Relaxed structures: P21/c Co2Al9(101) on Fm-3m Cu(111)

2 cells of Co2Al9(101) on 25 of Cu(111), with [1-1-1] along [10-1]; the film is strained by +1.5% and +0.5% in the plane and −0.6% along its normal. The learned potential PET-MAD placed the film on the substrate, for up to three pairs of terminations. DFT then relaxed up to 6 Å on each side of the interface, with the rest of the substrate held and the rest of the film rigid, and the same atoms of each slab alone.

The interface (90 Al, 20 Co and 150 Cu atoms), relaxed in r2SCAN+rVV10:
260
Lattice="12.6197 0 0 -6.3098 10.929 0 0 0 36" pbc="T T F"
Cu 1.262 0.724 6.573
Cu 3.786 0.724 6.573
Cu 6.31 0.724 6.573
Cu 8.834 0.724 6.573
Cu 11.358 0.724 6.573
Cu 0.001 2.909 6.573
Cu 2.525 2.909 6.573
Cu 5.048 2.909 6.573
Cu 7.572 2.909 6.573
Cu 10.096 2.909 6.573
Cu -1.261 5.095 6.573
Cu 1.262 5.095 6.573
Cu 3.786 5.095 6.573
Cu 6.31 5.095 6.573
Cu 8.834 5.095 6.573
Cu -2.523 7.281 6.573
Cu 0.001 7.281 6.573
Cu 2.524 7.281 6.573
Cu 5.048 7.281 6.573
Cu 7.572 7.281 6.573
Cu -3.785 9.467 6.573
Cu -1.261 9.467 6.573
Cu 1.263 9.467 6.573
Cu 3.787 9.467 6.573
Cu 6.31 9.467 6.573
Cu 0 1.452 8.6
Cu 2.524 1.452 8.6
Cu 5.048 1.452 8.6
Cu 7.572 1.452 8.6
Cu 10.096 1.452 8.6
Cu -1.262 3.638 8.6
Cu 1.262 3.638 8.6
Cu 3.786 3.638 8.6
Cu 6.31 3.638 8.6
Cu 8.834 3.638 8.6
Cu -2.524 5.824 8.6
Cu 0 5.824 8.6
Cu 2.524 5.824 8.6
Cu 5.048 5.824 8.6
Cu 7.572 5.824 8.6
Cu -3.786 8.009 8.6
Cu -1.262 8.009 8.6
Cu 1.262 8.009 8.6
Cu 3.786 8.009 8.6
Cu 6.31 8.009 8.6
Cu -5.048 10.195 8.6
Cu -2.524 10.195 8.6
Cu 0 10.195 8.6
Cu 2.524 10.195 8.6
Cu 5.048 10.195 8.6
Cu 0.005 0.002 10.633
Cu 2.529 0.002 10.633
Cu 5.053 0.002 10.633
Cu 7.577 0.002 10.633
Cu 10.101 0.002 10.633
Cu -1.257 2.188 10.633
Cu 1.267 2.188 10.633
Cu 3.791 2.188 10.633
Cu 6.315 2.188 10.633
Cu 8.839 2.188 10.633
Cu -2.519 4.374 10.633
Cu 0.005 4.374 10.633
Cu 2.529 4.374 10.633
Cu 5.053 4.374 10.633
Cu 7.577 4.374 10.633
Cu -3.781 6.559 10.633
Cu -1.257 6.559 10.633
Cu 1.267 6.559 10.633
Cu 3.791 6.559 10.633
Cu 6.315 6.559 10.633
Cu -5.043 8.745 10.633
Cu -2.519 8.745 10.633
Cu 0.005 8.745 10.633
Cu 2.529 8.745 10.633
Cu 5.053 8.745 10.633
Cu 3.793 9.477 12.644
Cu 1.261 0.712 12.669
Cu 3.819 0.72 12.689
Cu 6.347 0.749 12.688
Cu 11.355 0.734 12.682
Cu 8.848 0.76 12.687
Cu -0.005 2.916 12.696
Cu 2.521 2.9 12.654
Cu 5.073 2.898 12.672
Cu 7.612 2.919 12.711
Cu 10.118 2.927 12.724
Cu -1.25 5.096 12.731
Cu 1.262 5.098 12.689
Cu 3.79 5.098 12.67
Cu 6.328 5.085 12.663
Cu 8.848 5.091 12.725
Cu -2.536 7.264 12.681
Cu -0.004 7.271 12.677
Cu 2.518 7.275 12.666
Cu 5.066 7.289 12.655
Cu 7.574 7.271 12.691
Cu -3.767 9.463 12.704
Cu -1.254 9.471 12.677
Cu 1.271 9.476 12.665
Cu 6.329 9.458 12.677
Cu 3.788 3.601 14.649
Cu 3.782 8.007 14.639
Cu -0.015 1.441 14.725
Cu 2.517 1.401 14.673
Cu 1.267 3.625 14.711
Cu 6.346 3.613 14.714
Cu 2.521 5.813 14.74
Cu 5.081 5.843 14.666
Cu -1.319 7.991 14.682
Cu 1.24 8.012 14.695
Cu 0.005 10.23 14.687
Cu 5.055 10.177 14.672
Cu 2.546 10.253 14.668
Cu 5.117 1.442 14.778
Cu 7.614 1.509 14.842
Cu 10.119 1.498 14.792
Cu 8.901 3.64 14.843
Cu -1.226 3.658 14.844
Cu -2.504 5.811 14.816
Cu 0.027 5.848 14.805
Cu 7.56 5.8 14.758
Cu -3.818 7.983 14.755
Cu 6.327 8.001 14.762
Cu -5.027 10.167 14.754
Cu -2.511 10.198 14.784
Cu 3.733 2.07 16.64
Cu 5.044 4.364 16.588
Cu -0.14 8.762 16.603
Cu 2.538 8.814 16.606
Cu 10.219 0.043 16.734
Cu 1.281 2.139 16.725
Cu 2.58 4.312 16.725
Cu 3.852 6.583 16.682
Cu 4.988 8.715 16.71
Cu 1.253 10.917 16.738
Cu 6.288 10.866 16.728
Cu 7.601 4.309 16.776
Cu 8.78 6.517 16.808
Cu -2.648 8.699 16.803
Cu -1.161 2.221 16.944
Cu 0.139 4.416 16.85
Cu -1.198 6.585 16.899
Cu 1.378 6.628 16.919
Cu 6.306 6.584 16.915
Cu -3.838 10.897 16.926
Cu -1.338 10.882 16.897
Cu -2.438 4.369 17.036
Cu 7.497 8.723 16.98
Cu 8.891 2.092 17.086
Cu 6.274 2.161 17.146
Co 1.073 8.626 18.546
Co 4.277 3.187 18.561
Al 6.127 4.863 18.671
Al 3.528 5.33 18.739
Al 2.692 10.398 18.69
Al 0.653 0.831 18.806
Al 3.24 7.901 18.802
Al 1.782 3.29 18.894
Al -2.653 6.091 18.887
Al -1.296 8.452 18.881
Al 5.64 9.348 18.945
Al 0.118 10.814 18.893
Al 8.591 3.715 18.988
Al 3.916 0.94 19.085
Al -0.819 4.163 19.125
Al -3.85 9.606 19.079
Al 7.516 7.252 19.23
Al 10.584 1.707 19.285
Al 0.994 6.358 19.425
Co 5.178 6.94 19.55
Co 8.187 1.436 19.704
Al 6.12 2.493 19.806
Co 0.093 2.399 20.522
Co -3.044 7.838 20.517
Al 3.757 3.328 20.796
Al 0.69 8.722 20.77
Al 2.075 1.007 21.083
Al -1.105 6.441 21.09
Al 6.06 5.544 21.226
Al 12.095 0.113 21.279
Al 9.29 0.158 21.28
Al 8.889 5.591 21.344
Al 3.396 6.147 21.268
Al -1.909 9.852 21.334
Al 6.624 0.485 21.5
Al 5.327 8.337 21.541
Al 8.489 2.874 21.631
Al 1.267 4.338 21.551
Al -4.663 9.179 21.846
Al -1.507 3.712 21.869
Co 4.299 1.255 22.006
Co 1.118 6.701 22.04
Al 5.822 2.97 22.583
Al 2.692 8.416 22.573
Al 0.423 2.121 22.985
Co 7.359 4.701 22.99
Al -2.72 7.63 22.972
Co 4.22 10.152 22.975
Al 7.13 7.11 23.348
Al 10.297 1.636 23.383
Al 3.19 2.96 23.369
Al 0.04 8.445 23.359
Al 2.666 0.298 23.655
Al 5.045 5.309 23.728
Al -0.489 5.762 23.655
Al 1.89 10.774 23.728
Al 5.649 0.723 24.014
Al 2.495 6.188 24.014
Al 9.558 4.843 24.064
Al 6.404 10.307 24.064
Al 7.756 2.679 24.34
Al 4.601 8.143 24.34
Co -1.093 3.457 24.374
Co -4.248 8.921 24.374
Al 1.194 3.914 24.815
Al -1.961 9.378 24.815
Co 3.461 4.378 25.328
Co 0.306 9.842 25.328
Al 7.236 5.176 25.365
Al 4.081 10.641 25.365
Al -0.061 1.643 25.707
Al 5.416 3.014 25.673
Al -3.216 7.108 25.707
Al 2.262 8.478 25.673
Al 9.965 2.528 25.986
Al 6.81 7.992 25.986
Al 2.829 2.072 26.055
Al -0.326 7.537 26.055
Al -0.858 4.872 26.283
Al -4.013 10.336 26.283
Al 7.804 0.787 26.386
Al 4.649 6.251 26.386
Al 5.046 0.224 26.658
Al 1.891 5.688 26.658
Co 7.643 3.178 26.801
Co 4.488 8.643 26.801
Al 9.148 4.909 27.237
Al 5.993 10.373 27.237
Co 1.248 1.099 27.706
Co -1.907 6.564 27.706
Al 3.801 4.041 27.812
Al 0.646 9.506 27.812
Al 6.521 5.031 27.993
Al 3.366 10.495 27.993
Al 1.143 3.469 28.224
Al -2.012 8.933 28.224
Al -0.969 1.834 28.336
Al 5.945 2.258 28.307
Al -4.124 7.299 28.336
Al 2.79 7.722 28.307
Al 3.408 1.224 28.642
Al 9.083 2.482 28.609
Al 0.253 6.688 28.642
Al 5.928 7.947 28.609
Al -1.374 4.487 28.911
Al -4.529 9.952 28.911
Co 5.413 0.023 28.955
Co 2.258 5.488 28.955
Al 7.618 0.495 29.525
Al 4.463 5.96 29.525

The strained slab of P21/c Co2Al9(101) alone (90 Al and 20 Co atoms), relaxed in r2SCAN+rVV10:
110
Lattice="12.6197 0 0 -6.3098 10.929 0 0 0 25.6" pbc="T T F"
Co 4.11 3.19 7.213
Co 0.955 8.654 7.213
Al 5.89 5.02 7.278
Al 2.735 10.485 7.278
Al 3.343 5.363 7.494
Al 0.188 10.827 7.494
Al 0.406 0.607 7.709
Al 1.826 3.049 7.749
Al -2.748 6.072 7.709
Al -1.329 8.513 7.749
Al 8.517 3.817 7.874
Al 5.362 9.281 7.874
Al 6.211 2.567 8.031
Al 3.056 8.031 8.031
Al 4.048 0.976 8.156
Al 0.893 6.441 8.156
Al -0.775 4.325 8.256
Al -3.929 9.79 8.256
Co 8.193 1.461 8.511
Co 5.038 6.926 8.511
Al 10.452 1.904 8.617
Al 7.297 7.369 8.617
Co 0.05 2.386 9.299
Co -3.105 7.85 9.299
Al 3.944 3.336 9.513
Al 0.789 8.8 9.513
Al 2.029 1.085 9.936
Al -1.126 6.549 9.936
Al 6.016 5.288 9.976
Al 2.861 10.752 9.976
Al 6.548 0.602 10.136
Al 3.393 6.067 10.136
Al 12.037 0.093 10.197
Al 8.882 5.558 10.197
Al 1.323 4.29 10.338
Al -1.832 9.754 10.338
Al 8.466 2.822 10.489
Al 5.311 8.286 10.489
Co 4.261 1.209 10.832
Al -1.517 3.714 10.78
Co 1.107 6.673 10.832
Al -4.672 9.179 10.78
Al 5.823 2.93 11.346
Al 2.668 8.394 11.346
Al 0.416 2.112 11.826
Co 7.349 4.665 11.832
Al -2.739 7.577 11.826
Co 4.194 10.129 11.832
Al 3.188 2.969 12.142
Al 0.033 8.433 12.142
Al 10.285 1.588 12.18
Al 7.13 7.053 12.18
Al 2.664 0.28 12.475
Al 5.043 5.292 12.547
Al -0.491 5.744 12.475
Al 1.888 10.756 12.547
Al 5.648 0.705 12.833
Al 2.493 6.17 12.833
Al 9.557 4.825 12.884
Al 6.402 10.29 12.884
Al 7.755 2.661 13.159
Co -1.095 3.439 13.193
Al 4.6 8.125 13.159
Co -4.25 8.903 13.193
Al 1.192 3.896 13.634
Al -1.963 9.36 13.634
Co 3.459 4.36 14.148
Co 0.304 9.824 14.148
Al 7.234 5.159 14.184
Al 4.08 10.623 14.184
Al -0.063 1.626 14.527
Al 5.415 2.996 14.493
Al -3.218 7.09 14.527
Al 2.26 8.461 14.493
Al 9.963 2.51 14.806
Al 6.808 7.974 14.806
Al 2.827 2.055 14.875
Al -0.328 7.519 14.875
Al -0.86 4.854 15.102
Al -4.015 10.319 15.102
Al 7.803 0.769 15.205
Al 4.647 6.233 15.205
Al 5.044 0.206 15.477
Al 1.889 5.67 15.477
Co 7.642 3.16 15.62
Co 4.487 8.625 15.62
Al 9.146 4.891 16.056
Al 5.991 10.356 16.056
Co 1.246 1.082 16.525
Co -1.909 6.546 16.525
Al 3.799 4.024 16.632
Al 0.644 9.488 16.632
Al 6.519 5.013 16.813
Al 3.364 10.477 16.813
Al 1.141 3.451 17.043
Al -2.014 8.915 17.043
Al 5.943 2.24 17.126
Al 2.788 7.705 17.126
Al -0.97 1.816 17.156
Al -4.125 7.281 17.156
Al 9.081 2.465 17.428
Al 5.926 7.929 17.428
Al 3.406 1.206 17.461
Al 0.251 6.67 17.461
Al -1.375 4.47 17.73
Al -4.53 9.934 17.73
Co 5.412 0.006 17.775
Co 2.257 5.47 17.775
Al 7.617 0.477 18.345
Al 4.462 5.942 18.345

The interface (90 Al, 20 Co and 150 Cu atoms), relaxed in r2SCAN+rVV10:
260
Lattice="12.6197 0 0 -6.3098 10.929 0 0 0 35.84" pbc="T T F"
Cu 1.262 0.724 6.67
Cu 3.786 0.724 6.67
Cu 6.31 0.724 6.67
Cu 8.834 0.724 6.67
Cu 11.358 0.724 6.67
Cu 0.001 2.909 6.67
Cu 2.525 2.909 6.67
Cu 5.048 2.909 6.67
Cu 7.572 2.909 6.67
Cu 10.096 2.909 6.67
Cu -1.261 5.095 6.67
Cu 1.262 5.095 6.67
Cu 3.786 5.095 6.67
Cu 6.31 5.095 6.67
Cu 8.834 5.095 6.67
Cu -2.523 7.281 6.67
Cu 0.001 7.281 6.67
Cu 2.524 7.281 6.67
Cu 5.048 7.281 6.67
Cu 7.572 7.281 6.67
Cu -3.785 9.467 6.67
Cu -1.261 9.467 6.67
Cu 1.263 9.467 6.67
Cu 3.787 9.467 6.67
Cu 6.31 9.467 6.67
Cu 0 1.452 8.697
Cu 2.524 1.452 8.697
Cu 5.048 1.452 8.697
Cu 7.572 1.452 8.697
Cu 10.096 1.452 8.697
Cu -1.262 3.638 8.697
Cu 1.262 3.638 8.697
Cu 3.786 3.638 8.697
Cu 6.31 3.638 8.697
Cu 8.834 3.638 8.697
Cu -2.524 5.824 8.697
Cu 0 5.824 8.697
Cu 2.524 5.824 8.697
Cu 5.048 5.824 8.697
Cu 7.572 5.824 8.697
Cu -3.786 8.009 8.697
Cu -1.262 8.009 8.697
Cu 1.262 8.009 8.697
Cu 3.786 8.009 8.697
Cu 6.31 8.009 8.697
Cu -5.048 10.195 8.697
Cu -2.524 10.195 8.697
Cu 0 10.195 8.697
Cu 2.524 10.195 8.697
Cu 5.048 10.195 8.697
Cu 0.005 0.002 10.73
Cu 2.529 0.002 10.73
Cu 5.053 0.002 10.73
Cu 7.577 0.002 10.73
Cu 10.101 0.002 10.73
Cu -1.257 2.188 10.73
Cu 1.267 2.188 10.73
Cu 3.791 2.188 10.73
Cu 6.315 2.188 10.73
Cu 8.839 2.188 10.73
Cu -2.519 4.374 10.73
Cu 0.005 4.374 10.73
Cu 2.529 4.374 10.73
Cu 5.053 4.374 10.73
Cu 7.577 4.374 10.73
Cu -3.781 6.559 10.73
Cu -1.257 6.559 10.73
Cu 1.267 6.559 10.73
Cu 3.791 6.559 10.73
Cu 6.315 6.559 10.73
Cu -5.043 8.745 10.73
Cu -2.519 8.745 10.73
Cu 0.005 8.745 10.73
Cu 2.529 8.745 10.73
Cu 5.053 8.745 10.73
Cu 2.516 2.904 12.739
Cu 1.25 0.72 12.774
Cu 3.795 0.736 12.777
Cu 6.334 0.734 12.756
Cu 8.845 0.724 12.806
Cu 11.335 0.721 12.77
Cu -0.013 2.911 12.77
Cu 5.067 2.921 12.751
Cu 7.586 2.915 12.789
Cu 10.105 2.917 12.843
Cu -1.236 5.084 12.785
Cu 1.29 5.1 12.782
Cu 3.79 5.115 12.776
Cu 6.306 5.103 12.785
Cu 8.831 5.084 12.762
Cu -2.519 7.276 12.769
Cu 0.023 7.267 12.78
Cu 2.546 7.276 12.81
Cu 5.054 7.291 12.81
Cu 7.581 7.289 12.778
Cu 3.779 9.446 12.789
Cu -3.786 9.475 12.775
Cu -1.261 9.469 12.752
Cu 1.275 9.452 12.767
Cu 6.315 9.467 12.782
Cu 3.761 3.62 14.725
Cu 0.009 10.203 14.744
Cu -0.066 1.444 14.787
Cu 2.498 1.448 14.798
Cu 5.101 1.483 14.79
Cu 1.226 3.62 14.779
Cu 6.322 3.644 14.839
Cu -2.533 5.778 14.762
Cu 0.061 5.778 14.842
Cu 7.563 5.823 14.805
Cu -3.756 8.042 14.83
Cu -1.234 8.014 14.772
Cu -5.06 10.191 14.85
Cu -2.522 10.204 14.804
Cu 2.51 10.169 14.844
Cu 5.005 10.172 14.797
Cu 7.59 1.494 14.856
Cu 10.069 1.476 14.929
Cu -1.234 3.641 14.945
Cu 8.814 3.628 14.905
Cu 2.541 5.84 14.924
Cu 5.017 5.829 14.859
Cu 1.294 7.98 14.859
Cu 3.791 7.978 14.936
Cu 6.341 8.016 14.854
Cu 2.464 4.253 16.749
Cu -1.256 6.529 16.671
Cu 5.059 0.046 16.781
Cu 7.487 0.076 16.78
Cu 3.822 2.133 16.754
Cu 1.141 2.174 16.772
Cu 4.952 4.266 16.756
Cu -3.775 6.579 16.767
Cu 0.09 8.82 16.797
Cu 6.187 10.89 16.787
Cu 10.023 4.322 16.922
Cu 6.24 6.544 16.859
Cu 5.109 8.713 16.894
Cu -2.393 8.75 16.912
Cu -3.715 10.917 16.87
Cu 3.718 10.911 16.894
Cu 7.525 4.426 16.967
Cu 2.547 8.733 17.012
Cu -4.976 8.76 17.027
Cu 6.351 2.214 17.058
Cu 11.307 2.192 17.069
Cu 1.183 6.548 17.069
Cu 3.692 6.521 17.243
Cu -0.056 4.396 17.262
Cu 8.814 2.142 17.486
Al 1.12 0.569 18.641
Co 2.554 2.392 18.712
Al -2.424 6.047 18.707
Co -0.733 7.687 18.71
Al 5.221 5.295 18.825
Al 2.203 10.55 18.825
Al 7.628 6.401 18.862
Al 11.119 0.536 19.034
Al 2.385 4.824 19.01
Al -0.583 10.051 18.962
Al 4.862 2.486 19.149
Al 4.132 8.641 19.122
Al 7.345 3.391 19.228
Al 10.395 3.501 19.262
Al 1.597 7.814 19.312
Al -2.999 8.611 19.289
Al 0.342 2.986 19.36
Al 6.863 9.144 19.456
Co 6.786 1.058 19.91
Al -0.144 5.724 19.91
Al 3.273 0.43 19.959
Co 3.571 6.533 20.096
Al 9.008 1.601 20.524
Al 5.792 7.021 20.73
Co 11.315 1.994 20.947
Co 8.121 7.493 20.911
Al 2.535 2.802 21.023
Al -0.671 8.208 21.003
Al 0.694 0.608 21.31
Al 4.557 4.678 21.343
Al 1.419 10.171 21.334
Al -2.504 6.096 21.384
Al 7.567 5.124 21.585
Al 5.243 0.14 21.671
Al 2.002 5.619 21.669
Al 4.387 10.632 21.66
Al 6.968 2.467 21.925
Al -0.055 3.83 22.019
Al 3.774 7.958 22
Al -3.208 9.32 21.987
Al 9.793 3.399 22.262
Al 6.639 8.89 22.301
Co 2.904 0.772 22.405
Co -0.288 6.22 22.407
Al 4.405 2.517 22.889
Al 1.222 7.985 22.866
Co 5.947 4.264 23.273
Al 8.478 7.129 23.343
Co 2.776 9.733 23.28
Al -0.959 1.659 23.353
Al 8.882 1.212 23.614
Al 5.721 6.669 23.648
Al 1.811 2.523 23.709
Al -1.344 7.987 23.709
Al -1.886 5.346 23.985
Al -5.04 10.811 23.985
Al 3.648 4.894 24.058
Al 0.493 10.358 24.058
Al 4.242 0.325 24.347
Al 8.169 4.411 24.328
Al 1.088 5.789 24.347
Al 5.014 9.875 24.328
Al 6.328 2.284 24.676
Co 10.128 3.031 24.688
Al 3.173 7.749 24.676
Co 6.973 8.495 24.688
Al -0.224 3.496 25.151
Al -3.379 8.96 25.151
Co 2.028 3.988 25.691
Al 5.911 4.751 25.733
Co -1.127 9.453 25.691
Al 2.757 10.215 25.733
Al 11.141 1.156 26.038
Al 7.986 6.62 26.038
Al 3.996 2.617 26.143
Al 0.841 8.082 26.143
Al 8.578 2.152 26.301
Al 5.423 7.617 26.301
Al 1.432 1.687 26.354
Al -1.723 7.151 26.354
Al -2.398 4.519 26.508
Al -5.553 9.984 26.508
Al 6.434 0.367 26.58
Al 3.279 5.831 26.58
Al 0.365 5.337 26.979
Al -2.79 10.801 26.979
Co 6.278 2.723 27.209
Co 3.123 8.187 27.209
Al 7.794 4.41 27.877
Al 4.639 9.875 27.877
Co -0.142 0.677 28.019
Co -3.297 6.142 28.019
Al 2.37 3.997 28.315
Al 5.04 4.439 28.294
Al -0.784 9.461 28.315
Al 1.885 9.904 28.294
Al -0.101 2.959 28.405
Al -3.256 8.423 28.405
Al 10.254 1.565 28.626
Al 7.099 7.03 28.626
Al 4.759 1.564 28.724
Al 1.604 7.029 28.724
Al 7.619 1.574 28.791
Al 4.464 7.038 28.791
Al 2.031 1.342 29.01
Al -1.124 6.806 29.01
Al -2.098 4.405 29.191
Al -5.252 9.87 29.191
Co 0.394 5.067 29.271
Co -2.761 10.531 29.271

The strained slab of P21/c Co2Al9(101) alone (90 Al and 20 Co atoms), relaxed in r2SCAN+rVV10:
110
Lattice="12.6197 0 0 -6.3098 10.929 0 0 0 25.6" pbc="T T F"
Al 0.87 0.721 7.3
Al -2.285 6.188 7.299
Co 2.417 2.347 7.844
Al 5.167 5.076 7.786
Co -0.737 7.813 7.844
Al 2.006 10.537 7.785
Al 11.043 0.347 8.116
Al 2.516 4.669 8.116
Al 7.888 5.812 8.116
Al -0.645 10.136 8.119
Al 4.718 2.349 8.472
Al 0.281 3.073 8.467
Al 7.112 3.333 8.542
Al 1.564 7.809 8.472
Al -2.874 8.538 8.467
Al 3.956 8.797 8.541
Al 10.214 3.958 8.836
Al 7.062 9.422 8.836
Al 2.941 0.327 8.953
Al -0.216 5.791 8.953
Co 6.745 1.056 9.116
Co 3.592 6.52 9.115
Al 8.982 1.603 9.425
Al 5.828 7.069 9.426
Co 11.229 2.014 9.937
Co 8.075 7.478 9.938
Al 2.487 2.787 10.134
Al -0.667 8.251 10.134
Al 0.628 0.715 10.374
Al 4.602 4.726 10.43
Al -2.528 6.179 10.376
Al 1.447 10.19 10.43
Al 5.13 0.144 10.701
Al 1.975 5.608 10.699
Al 7.47 5.143 10.762
Al 4.316 10.607 10.763
Al 7.002 2.355 11.147
Al -0.11 3.854 11.112
Al 3.846 7.819 11.146
Al -3.264 9.319 11.113
Al 9.705 3.325 11.393
Al 6.55 8.79 11.393
Co 2.838 0.772 11.487
Co -0.317 6.236 11.486
Al 4.385 2.503 11.937
Al 1.23 7.967 11.938
Al 11.625 1.651 12.421
Co 5.908 4.231 12.405
Al 8.471 7.116 12.421
Co 2.753 9.696 12.405
Al 8.873 1.148 12.768
Al 1.774 2.509 12.794
Al 5.718 6.613 12.768
Al -1.381 7.973 12.794
Al 3.611 4.88 13.143
Al -1.923 5.332 13.07
Al 0.456 10.344 13.143
Al -5.077 10.797 13.07
Al 4.206 0.311 13.432
Al 8.132 4.397 13.413
Al 1.051 5.776 13.432
Al 4.977 9.862 13.413
Al 6.291 2.27 13.761
Co 10.091 3.017 13.773
Al 3.136 7.735 13.761
Co 6.936 8.481 13.773
Al -0.261 3.482 14.236
Al -3.416 8.946 14.236
Co 1.991 3.974 14.776
Al 5.874 4.737 14.818
Co -1.163 9.439 14.776
Al 2.719 10.202 14.818
Al 11.104 1.142 15.123
Al 7.949 6.606 15.123
Al 3.959 2.603 15.228
Al 0.804 8.068 15.228
Al 1.395 1.673 15.439
Al 8.541 2.139 15.386
Al -1.76 7.137 15.439
Al 5.386 7.603 15.386
Al -2.435 4.506 15.593
Al -5.59 9.97 15.593
Al 6.397 0.353 15.665
Al 3.242 5.817 15.665
Al 0.328 5.323 16.064
Al -2.827 10.788 16.064
Co 6.241 2.709 16.294
Co 3.086 8.173 16.294
Al 7.757 4.396 16.962
Al 4.602 9.861 16.962
Co -0.179 0.664 17.104
Co -3.334 6.128 17.104
Al 2.333 3.983 17.4
Al 5.003 4.426 17.379
Al -0.821 9.448 17.4
Al 1.848 9.89 17.379
Al -0.138 2.945 17.489
Al -3.293 8.409 17.489
Al 10.217 1.552 17.711
Al 7.062 7.016 17.711
Al 4.722 1.55 17.809
Al 1.567 7.015 17.809
Al 7.582 1.56 17.876
Al 4.427 7.024 17.876
Al 1.994 1.328 18.095
Al -1.161 6.792 18.095
Al -2.135 4.391 18.276
Al -5.289 9.856 18.276
Co 0.357 5.053 18.356
Co -2.798 10.518 18.356
